Relaxed structures: Pnma CuSbS2(001) on C2/m Ga2O3(100)

3 cells of CuSbS2(001) on 4 of Ga2O3(100), with [100] along [010]; the film is strained by +2.7% and +0.6% in the plane and −1.7% along its normal. The learned potential PET-MAD placed the film on the substrate, for up to three pairs of terminations. DFT then relaxed up to 6 Å on each side of the interface, with the rest of the substrate held and the rest of the film rigid, and the same atoms of each slab alone.

The interface (24 Cu, 64 Ga, 96 O, 48 S and 24 Sb atoms), relaxed in r2SCAN+rVV10:
256
Lattice="6.0793 0 0 0 11.6139 0 0 0 64" pbc="T T F"
O 1.518 1.219 6.622
O 4.557 1.219 6.622
O 1.52 4.522 6.641
O 4.559 4.522 6.641
O 1.518 7.026 6.622
O 4.557 7.026 6.622
O 1.52 10.329 6.641
O 4.559 10.329 6.641
Ga 3.038 5.777 6.899
Ga 6.077 5.777 6.899
Ga 3.038 11.584 6.899
Ga 6.077 11.584 6.899
Ga 1.519 2.866 7.5
Ga 4.559 2.866 7.5
Ga 1.519 8.673 7.5
Ga 4.559 8.673 7.5
O -0.001 2.855 8.562
O 3.039 2.855 8.562
O -0.001 8.661 8.562
O 3.039 8.661 8.562
O 0 5.8 8.79
O 3.04 5.8 8.79
O 0 11.607 8.79
O 3.04 11.607 8.79
Ga 1.52 5.769 9.805
Ga 4.559 5.769 9.805
Ga 1.52 11.575 9.805
Ga 4.559 11.575 9.805
Ga 3.038 2.958 10.511
Ga 6.077 2.958 10.511
Ga 3.038 8.765 10.511
Ga 6.077 8.765 10.511
O 1.518 4.153 10.646
O 4.558 4.153 10.646
O 1.518 9.96 10.646
O 4.558 9.96 10.646
O 1.519 1.573 10.715
O 4.559 1.573 10.715
O 1.519 7.38 10.715
O 4.559 7.38 10.715
O 0 2.749 12.534
O 3.04 2.749 12.534
O 0 8.556 12.534
O 3.04 8.556 12.534
O 0 0.141 12.622
O 3.04 0.141 12.622
O 0 5.948 12.622
O 3.04 5.948 12.622
Ga 1.52 1.353 12.702
Ga 4.559 1.353 12.702
Ga 1.52 7.16 12.702
Ga 4.559 7.16 12.702
Ga 0 4.341 13.51
Ga 3.04 4.341 13.51
Ga 0 10.148 13.51
Ga 3.04 10.148 13.51
O 1.52 4.299 14.549
O 4.559 4.299 14.549
O 1.52 10.106 14.549
O 4.559 10.106 14.549
O 1.52 1.485 14.632
O 4.559 1.485 14.632
O 1.52 7.292 14.632
O 4.559 7.292 14.632
Ga 0 1.442 15.671
Ga 3.04 1.442 15.671
Ga 0 7.249 15.671
Ga 3.04 7.249 15.671
Ga 1.52 4.431 16.479
Ga 4.559 4.431 16.479
Ga 1.52 10.237 16.479
Ga 4.559 10.237 16.479
O 0 3.035 16.647
O 3.04 3.035 16.647
O 0 5.643 16.559
O 3.04 5.643 16.559
O 0 8.842 16.647
O 3.04 8.842 16.647
O 0 11.45 16.559
O 3.04 11.45 16.559
O 1.52 4.206 18.475
O 4.559 4.206 18.475
O 1.52 10.013 18.475
O 4.559 10.013 18.475
O 1.52 1.599 18.564
O 4.559 1.599 18.564
Ga 0 2.811 18.643
Ga 3.04 2.811 18.643
O 1.52 7.406 18.564
O 4.559 7.406 18.564
Ga 0 8.618 18.643
Ga 3.04 8.618 18.643
Ga 1.52 5.799 19.451
Ga 4.559 5.799 19.451
Ga 1.52 11.606 19.451
Ga 4.559 11.606 19.451
O 0 5.756 20.49
O 3.04 5.756 20.49
O 0 11.563 20.49
O 3.04 11.563 20.49
O 0 2.942 20.574
O 3.04 2.942 20.574
O 0 8.749 20.574
O 3.04 8.749 20.574
Ga 1.52 2.9 21.613
Ga 4.559 2.9 21.613
Ga 1.52 8.707 21.613
Ga 4.559 8.707 21.613
Ga 0 0.081 22.42
Ga 3.04 0.081 22.42
Ga 0 5.888 22.42
Ga 3.04 5.888 22.42
O 1.52 1.293 22.5
O 4.559 1.293 22.5
O 1.52 7.1 22.5
O 4.559 7.1 22.5
O 1.52 4.492 22.588
O 4.559 4.492 22.588
O 1.52 10.299 22.588
O 4.559 10.299 22.588
O 3.041 5.655 24.398
O 6.076 5.655 24.399
O 3.044 11.484 24.421
O 6.075 11.483 24.421
O 3.045 3.064 24.499
O 6.075 3.067 24.502
O 3.041 8.898 24.462
O 6.076 8.901 24.465
Ga 1.521 4.261 24.596
Ga 4.558 4.268 24.593
Ga 1.52 10.097 24.597
Ga 4.557 10.099 24.595
Ga 3.048 7.278 25.288
Ga 6.067 7.278 25.286
Ga 3.062 1.463 25.387
Ga 6.062 1.463 25.383
O 1.517 7.246 26.283
O 4.559 7.248 26.319
O 1.521 1.432 26.374
O 4.564 1.435 26.438
O 1.523 4.385 26.535
O 4.554 4.391 26.535
O 1.522 10.187 26.539
O 4.554 10.184 26.539
Ga 3.041 4.36 27.6
Ga 6.075 4.356 27.571
Ga 3.041 10.19 27.605
Ga 6.075 10.192 27.579
Ga 1.533 7.268 28.147
Ga 4.54 7.267 28.215
Ga 1.54 1.461 28.265
Ga 4.551 1.462 28.411
O 0.003 6.022 28.442
O 3.028 6.021 28.443
O 0.003 8.517 28.431
O 3.028 8.518 28.428
O 0.014 0.179 28.521
O 3.031 0.188 28.514
O 0.014 2.745 28.493
O 3.031 2.738 28.488
Sb 0.894 5.318 31.101
Sb 0.894 9.321 31.09
Sb 0.98 1.507 31.172
S 4.646 1.506 31.273
S 4.648 5.363 31.536
S 4.647 9.274 31.524
Cu 3.945 3.37 32.422
Cu 3.945 11.258 32.426
Cu 3.936 7.321 32.472
S 1.665 7.324 32.56
S 1.673 3.392 32.67
S 1.672 11.236 32.67
S 4.631 3.448 34.632
S 4.631 11.227 34.634
Cu 0.857 7.312 34.694
S 4.646 7.339 34.652
Cu 0.825 3.44 34.779
Cu 0.825 11.184 34.778
S 1.603 1.505 35.764
S 1.603 5.377 35.764
S 1.603 9.248 35.764
Sb 4.011 1.557 36.261
Sb 4.011 5.429 36.261
Sb 4.011 9.3 36.261
Sb 0.667 3.34 38.05
Sb 0.667 7.211 38.05
Sb 0.667 11.082 38.05
S 3.078 3.404 38.548
S 3.078 7.276 38.548
S 3.078 11.147 38.548
Cu 3.835 1.471 39.574
Cu 3.835 5.342 39.574
Cu 3.835 9.213 39.574
S 0.043 1.44 39.665
S 0.043 5.311 39.665
S 0.043 9.183 39.665
S 3.084 1.443 41.736
S 3.084 5.314 41.736
S 3.084 9.186 41.736
Cu 0.796 1.471 41.825
Cu 0.796 5.342 41.825
Cu 0.796 9.214 41.825
S 0.04 3.404 42.85
S 0.04 7.275 42.85
S 0.04 11.146 42.85
Sb 3.71 3.345 43.351
Sb 3.71 7.217 43.351
Sb 3.71 11.088 43.351
Sb 0.972 1.559 45.14
Sb 0.972 5.431 45.14
Sb 0.972 9.302 45.14
S 4.643 1.503 45.64
S 4.643 5.375 45.64
S 4.643 9.246 45.64
Cu 3.882 3.434 46.663
Cu 3.882 7.306 46.663
Cu 3.882 11.177 46.663
S 1.597 3.46 46.754
S 1.597 7.331 46.754
S 1.597 11.202 46.754
S 4.636 3.458 48.824
S 4.636 7.33 48.824
S 4.636 11.201 48.824
Cu 0.841 3.438 48.916
Cu 0.841 7.31 48.916
Cu 0.841 11.181 48.916
S 1.603 1.505 49.939
S 1.603 5.377 49.939
S 1.603 9.248 49.939
Sb 4.011 1.557 50.436
Sb 4.011 5.429 50.436
Sb 4.011 9.3 50.436
Sb 0.667 3.34 52.224
Sb 0.667 7.211 52.224
Sb 0.667 11.082 52.224
S 3.078 3.404 52.723
S 3.078 7.276 52.723
S 3.078 11.147 52.723
Cu 3.828 1.472 53.721
Cu 3.828 5.343 53.721
Cu 3.828 9.214 53.721
S 0.037 1.435 53.821
S 0.037 5.306 53.821
S 0.037 9.177 53.821
S 3.056 1.454 55.872
S 3.056 5.325 55.872
S 3.056 9.196 55.872
Cu 0.785 1.462 55.986
Cu 0.785 5.333 55.986
Cu 0.785 9.204 55.986
S 0.071 3.398 56.983
S 0.071 7.269 56.983
S 0.071 11.14 56.983
Sb 3.825 3.389 57.396
Sb 3.825 7.26 57.396
Sb 3.825 11.131 57.396

The strained slab of Pnma CuSbS2(001) alone (24 Cu, 48 S and 24 Sb atoms), relaxed in r2SCAN+rVV10:
96
Lattice="6.0793 0 0 0 11.6139 0 0 0 40.32" pbc="T T F"
Sb 0.879 1.522 6.995
Sb 0.879 5.394 6.995
Sb 0.88 9.265 6.993
S 4.635 1.523 7.428
S 4.635 5.394 7.428
S 4.636 9.266 7.428
Cu 3.931 3.458 8.406
Cu 3.932 7.33 8.406
Cu 3.932 11.2 8.406
S 1.662 3.458 8.502
S 1.662 7.33 8.502
S 1.662 11.2 8.502
Cu 0.866 3.449 10.641
S 4.658 3.476 10.567
Cu 0.867 7.32 10.641
S 4.658 7.347 10.568
Cu 0.866 11.191 10.641
S 4.658 11.219 10.568
S 1.622 1.514 11.678
S 1.622 5.385 11.678
S 1.622 9.256 11.678
Sb 4.031 1.566 12.176
Sb 4.031 5.437 12.176
Sb 4.031 9.308 12.176
Sb 0.686 3.348 13.964
Sb 0.686 7.22 13.964
Sb 0.686 11.091 13.964
S 3.098 3.413 14.463
S 3.098 7.284 14.463
S 3.098 11.155 14.463
Cu 3.855 1.479 15.489
Cu 3.855 5.35 15.489
Cu 3.855 9.222 15.489
S 0.063 1.448 15.58
S 0.063 5.32 15.58
S 0.063 9.191 15.58
Cu 0.815 1.479 17.739
S 3.103 1.452 17.65
S 3.103 5.323 17.65
Cu 0.815 5.351 17.739
Cu 0.815 9.222 17.739
S 3.103 9.194 17.65
S 0.06 3.412 18.765
S 0.06 7.284 18.765
S 0.06 11.155 18.765
Sb 3.73 3.354 19.266
Sb 3.73 7.225 19.266
Sb 3.73 11.096 19.266
Sb 0.992 1.568 21.055
Sb 0.992 5.439 21.055
Sb 0.992 9.31 21.055
S 4.662 1.512 21.554
S 4.662 5.383 21.554
S 4.662 9.254 21.554
Cu 3.902 3.443 22.578
Cu 3.902 7.314 22.578
Cu 3.902 11.185 22.578
S 1.617 3.468 22.668
S 1.617 7.34 22.668
S 1.617 11.211 22.668
S 4.656 3.467 24.738
S 4.656 7.338 24.738
S 4.656 11.209 24.738
Cu 0.861 3.447 24.83
Cu 0.861 7.318 24.83
Cu 0.861 11.189 24.83
S 1.622 1.514 25.853
S 1.622 5.385 25.853
S 1.622 9.256 25.853
Sb 4.031 1.566 26.351
Sb 4.031 5.437 26.351
Sb 4.031 9.308 26.351
Sb 0.686 3.348 28.139
Sb 0.686 7.22 28.139
Sb 0.686 11.091 28.139
S 3.098 3.413 28.638
S 3.098 7.284 28.638
S 3.098 11.155 28.638
Cu 3.847 1.48 29.636
Cu 3.847 5.351 29.636
Cu 3.847 9.223 29.636
S 0.057 1.443 29.735
S 0.057 5.315 29.735
S 0.057 9.186 29.735
S 3.075 1.462 31.786
S 3.075 5.333 31.786
S 3.075 9.205 31.786
Cu 0.805 1.47 31.9
Cu 0.805 5.341 31.9
Cu 0.805 9.213 31.9
S 0.09 3.406 32.898
S 0.09 7.277 32.898
S 0.09 11.149 32.898
Sb 3.845 3.397 33.311
Sb 3.845 7.268 33.311
Sb 3.845 11.14 33.311

The interface (24 Cu, 64 Ga, 96 O, 48 S and 24 Sb atoms), relaxed in r2SCAN+rVV10:
256
Lattice="6.0793 0 0 0 11.6139 0 0 0 64" pbc="T T F"
O 1.518 1.219 6.6
O 4.557 1.219 6.6
O 1.52 4.522 6.619
O 4.559 4.522 6.619
O 1.518 7.026 6.6
O 4.557 7.026 6.6
O 1.52 10.329 6.619
O 4.559 10.329 6.619
Ga 3.038 5.777 6.877
Ga 6.077 5.777 6.877
Ga 3.038 11.584 6.877
Ga 6.077 11.584 6.877
Ga 1.519 2.866 7.478
Ga 4.559 2.866 7.478
Ga 1.519 8.673 7.478
Ga 4.559 8.673 7.478
O -0.001 2.855 8.54
O 3.039 2.855 8.54
O -0.001 8.661 8.54
O 3.039 8.661 8.54
O 0 5.8 8.768
O 3.04 5.8 8.768
O 0 11.607 8.768
O 3.04 11.607 8.768
Ga 1.52 5.769 9.783
Ga 4.559 5.769 9.783
Ga 1.52 11.575 9.783
Ga 4.559 11.575 9.783
Ga 3.038 2.958 10.489
Ga 6.077 2.958 10.489
Ga 3.038 8.765 10.489
Ga 6.077 8.765 10.489
O 1.518 4.153 10.624
O 4.558 4.153 10.624
O 1.518 9.96 10.624
O 4.558 9.96 10.624
O 1.519 1.573 10.693
O 4.559 1.573 10.693
O 1.519 7.38 10.693
O 4.559 7.38 10.693
O 0 2.749 12.512
O 3.04 2.749 12.512
O 0 8.556 12.512
O 3.04 8.556 12.512
O 0 0.141 12.6
O 3.04 0.141 12.6
O 0 5.948 12.6
O 3.04 5.948 12.6
Ga 1.52 1.353 12.68
Ga 4.559 1.353 12.68
Ga 1.52 7.16 12.68
Ga 4.559 7.16 12.68
Ga 0 4.341 13.488
Ga 3.04 4.341 13.488
Ga 0 10.148 13.488
Ga 3.04 10.148 13.488
O 1.52 4.299 14.527
O 4.559 4.299 14.527
O 1.52 10.106 14.527
O 4.559 10.106 14.527
O 1.52 1.485 14.611
O 4.559 1.485 14.611
O 1.52 7.292 14.611
O 4.559 7.292 14.611
Ga 0 1.442 15.649
Ga 3.04 1.442 15.649
Ga 0 7.249 15.649
Ga 3.04 7.249 15.649
Ga 1.52 4.431 16.457
Ga 4.559 4.431 16.457
O 0 5.643 16.537
O 3.04 5.643 16.537
Ga 1.52 10.237 16.457
Ga 4.559 10.237 16.457
O 0 11.45 16.537
O 3.04 11.45 16.537
O 0 3.035 16.625
O 3.04 3.035 16.625
O 0 8.842 16.625
O 3.04 8.842 16.625
O 1.52 1.599 18.542
O 4.559 1.599 18.542
O 1.52 4.206 18.454
O 4.559 4.206 18.454
O 1.52 7.406 18.542
O 4.559 7.406 18.542
O 1.52 10.013 18.454
O 4.559 10.013 18.454
Ga 0 2.811 18.622
Ga 3.04 2.811 18.622
Ga 0 8.618 18.622
Ga 3.04 8.618 18.622
Ga 1.52 5.799 19.429
Ga 4.559 5.799 19.429
Ga 1.52 11.606 19.429
Ga 4.559 11.606 19.429
O 0 5.756 20.468
O 3.04 5.756 20.468
O 0 11.563 20.468
O 3.04 11.563 20.468
O 0 2.942 20.552
O 3.04 2.942 20.552
O 0 8.749 20.552
O 3.04 8.749 20.552
Ga 1.52 2.9 21.591
Ga 4.559 2.9 21.591
Ga 1.52 8.707 21.591
Ga 4.559 8.707 21.591
Ga 0 0.081 22.398
Ga 3.04 0.081 22.398
Ga 0 5.888 22.398
Ga 3.04 5.888 22.398
O 1.52 1.293 22.478
O 4.559 1.293 22.478
O 1.52 7.1 22.478
O 4.559 7.1 22.478
O 1.52 4.492 22.566
O 4.559 4.492 22.566
O 1.52 10.299 22.566
O 4.559 10.299 22.566
O 3.039 5.659 24.384
O 6.077 5.66 24.387
O 3.039 8.894 24.446
O 0.002 11.477 24.392
O 3.034 11.476 24.39
O 0.001 3.079 24.47
O 3.034 3.078 24.465
O 6.078 8.893 24.454
Ga 1.518 4.279 24.578
Ga 4.557 4.273 24.578
Ga 1.519 10.089 24.573
Ga 4.558 10.091 24.57
Ga 0.005 1.467 25.323
Ga 3.026 1.467 25.318
Ga 3.044 7.278 25.281
Ga 6.074 7.276 25.292
O 4.553 1.438 26.323
O 1.524 7.242 26.293
O 4.555 7.239 26.306
O 1.518 1.437 26.359
O 1.52 4.375 26.53
O 4.554 4.375 26.527
O 1.521 10.191 26.52
O 4.552 10.194 26.51
Ga 3.038 4.361 27.586
Ga 6.076 4.361 27.581
Ga 3.041 10.18 27.573
Ga 6.072 10.179 27.563
Ga 4.556 1.457 28.207
Ga 1.517 7.268 28.171
Ga 4.564 7.26 28.202
Ga 1.508 1.452 28.272
O 0 6.018 28.433
O 3.047 8.521 28.427
O 6.071 8.518 28.397
O 3.049 0.193 28.484
O 6.056 0.192 28.461
O 3.044 2.719 28.476
O 6.062 2.719 28.462
O 3.04 6.014 28.461
S 1.494 5.018 31.008
S 1.498 1.253 31.06
S 1.502 9.014 31.055
S 4.662 7.023 31.501
Cu 3.647 1.224 31.608
Cu 3.631 5.1 31.633
Cu 3.637 8.942 31.671
S 4.602 3.159 32.031
S 4.605 10.899 31.965
Sb 0.811 7.01 32.478
Sb 0.9 3.179 32.621
Sb 0.873 10.899 32.62
Sb 3.62 1.238 34.473
Sb 3.605 5.093 34.5
Sb 3.606 8.983 34.507
S 5.99 1.209 34.998
S 5.989 5.09 34.974
S 5.997 8.95 34.957
Cu 0.646 3.139 35.993
Cu 0.646 7.011 35.993
Cu 0.646 10.882 35.993
S 2.933 3.17 36.084
S 2.933 7.041 36.084
S 2.933 10.913 36.084
Cu 3.686 3.139 38.244
S 5.974 3.167 38.155
Cu 3.686 7.01 38.244
S 5.974 7.038 38.155
Cu 3.686 10.882 38.244
S 5.974 10.91 38.155
S 2.93 1.206 39.269
S 2.93 5.078 39.269
S 2.93 8.949 39.269
Sb 0.521 1.265 39.77
Sb 0.521 5.136 39.77
Sb 0.521 9.008 39.77
Sb 3.862 3.051 41.559
Sb 3.862 6.922 41.559
Sb 3.862 10.794 41.559
S 1.453 3.107 42.059
S 1.453 6.978 42.059
S 1.453 10.85 42.059
Cu 0.693 1.176 43.082
Cu 0.693 5.047 43.082
Cu 0.693 8.918 43.082
S 4.487 1.15 43.173
S 4.487 5.022 43.173
S 4.487 8.893 43.173
S 1.447 1.152 45.243
S 1.447 5.023 45.243
S 1.447 8.894 45.243
Cu 3.731 1.172 45.334
Cu 3.731 5.043 45.334
Cu 3.731 8.915 45.334
S 4.493 3.105 46.358
S 4.493 6.976 46.358
S 4.493 10.848 46.358
Sb 0.822 3.053 46.855
Sb 0.822 6.924 46.855
Sb 0.822 10.795 46.855
Sb 3.557 1.27 48.643
Sb 3.557 5.142 48.643
Sb 3.557 9.013 48.643
S 5.968 1.206 49.142
S 5.968 5.077 49.142
S 5.968 8.948 49.142
Cu 0.646 3.139 50.168
Cu 0.646 7.011 50.168
Cu 0.646 10.882 50.168
S 2.933 3.17 50.259
S 2.933 7.041 50.259
S 2.933 10.913 50.259
S 5.974 3.167 52.33
S 5.974 7.038 52.33
S 5.974 10.91 52.33
Cu 3.686 3.139 52.418
Cu 3.686 7.01 52.418
Cu 3.686 10.882 52.418
S 2.973 1.209 53.411
S 2.973 5.081 53.411
S 2.973 8.952 53.411
Sb 0.589 1.23 53.89
Sb 0.589 5.102 53.89
Sb 0.589 8.973 53.89
Sb 3.972 3.161 55.858
Sb 3.972 7.032 55.858
Sb 3.972 10.903 55.858
S 1.624 3.151 56.51
S 1.624 7.022 56.51
S 1.624 10.894 56.51
Cu 0.596 1.215 56.709
Cu 0.596 5.086 56.709
Cu 0.596 8.957 56.709
S 4.567 1.224 57.432
S 4.567 5.095 57.432
S 4.567 8.966 57.432

The strained slab of Pnma CuSbS2(001) alone (24 Cu, 48 S and 24 Sb atoms), relaxed in r2SCAN+rVV10:
96
Lattice="6.0793 0 0 0 11.6139 0 0 0 40.32" pbc="T T F"
S 1.426 1.21 6.927
S 1.426 5.08 6.926
S 1.426 8.951 6.927
Cu 3.535 1.204 7.657
Cu 3.535 5.076 7.655
Cu 3.536 8.947 7.657
S 4.555 3.142 7.845
S 4.555 7.012 7.844
S 4.556 10.884 7.836
Sb 0.825 3.146 8.496
Sb 0.825 7.017 8.496
Sb 0.824 10.888 8.494
Sb 3.564 1.221 10.461
Sb 3.564 5.092 10.46
Sb 3.564 8.963 10.461
S 5.95 1.198 10.921
S 5.95 5.07 10.922
S 5.95 8.941 10.921
Cu 0.583 3.127 11.947
Cu 0.583 6.998 11.947
Cu 0.583 10.87 11.947
S 2.871 3.158 12.038
S 2.871 7.029 12.038
S 2.871 10.9 12.038
S 5.911 3.155 14.108
S 5.911 7.026 14.108
S 5.911 10.897 14.108
Cu 3.623 3.127 14.197
Cu 3.623 6.998 14.197
Cu 3.623 10.869 14.197
S 2.868 1.194 15.222
S 2.868 5.065 15.222
S 2.868 8.937 15.222
Sb 0.458 1.252 15.723
Sb 0.458 5.124 15.723
Sb 0.458 8.995 15.723
Sb 3.8 3.038 17.512
Sb 3.8 6.91 17.512
Sb 3.8 10.781 17.512
S 1.391 3.094 18.012
S 1.391 6.966 18.012
S 1.391 10.837 18.012
Cu 0.63 1.163 19.035
Cu 0.63 5.035 19.035
Cu 0.63 8.906 19.035
S 4.425 1.138 19.126
S 4.425 5.009 19.126
S 4.425 8.88 19.126
S 1.384 1.139 21.196
S 1.384 5.011 21.196
S 1.384 8.882 21.196
Cu 3.668 1.159 21.288
Cu 3.668 5.031 21.288
Cu 3.668 8.902 21.288
S 4.43 3.092 22.311
S 4.43 6.964 22.311
S 4.43 10.835 22.311
Sb 0.759 3.04 22.808
Sb 0.759 6.912 22.808
Sb 0.759 10.783 22.808
Sb 3.494 1.258 24.597
Sb 3.494 5.129 24.597
Sb 3.494 9 24.597
S 5.905 1.193 25.095
S 5.905 5.065 25.095
S 5.905 8.936 25.095
Cu 0.583 3.127 26.121
Cu 0.583 6.998 26.121
Cu 0.583 10.87 26.121
S 2.871 3.158 26.212
S 2.871 7.029 26.212
S 2.871 10.9 26.212
S 5.911 3.155 28.283
S 5.911 7.026 28.283
S 5.911 10.897 28.283
Cu 3.623 3.127 28.372
Cu 3.623 6.998 28.372
Cu 3.623 10.869 28.372
S 2.91 1.197 29.364
S 2.91 5.068 29.364
S 2.91 8.94 29.364
Sb 0.526 1.218 29.843
Sb 0.526 5.089 29.843
Sb 0.526 8.96 29.843
Sb 3.909 3.148 31.811
Sb 3.909 7.02 31.811
Sb 3.909 10.891 31.811
S 1.561 3.139 32.463
S 1.561 7.01 32.463
S 1.561 10.881 32.463
Cu 0.534 1.202 32.662
Cu 0.534 5.074 32.662
Cu 0.534 8.945 32.662
S 4.505 1.211 33.385
S 4.505 5.082 33.385
S 4.505 8.954 33.385
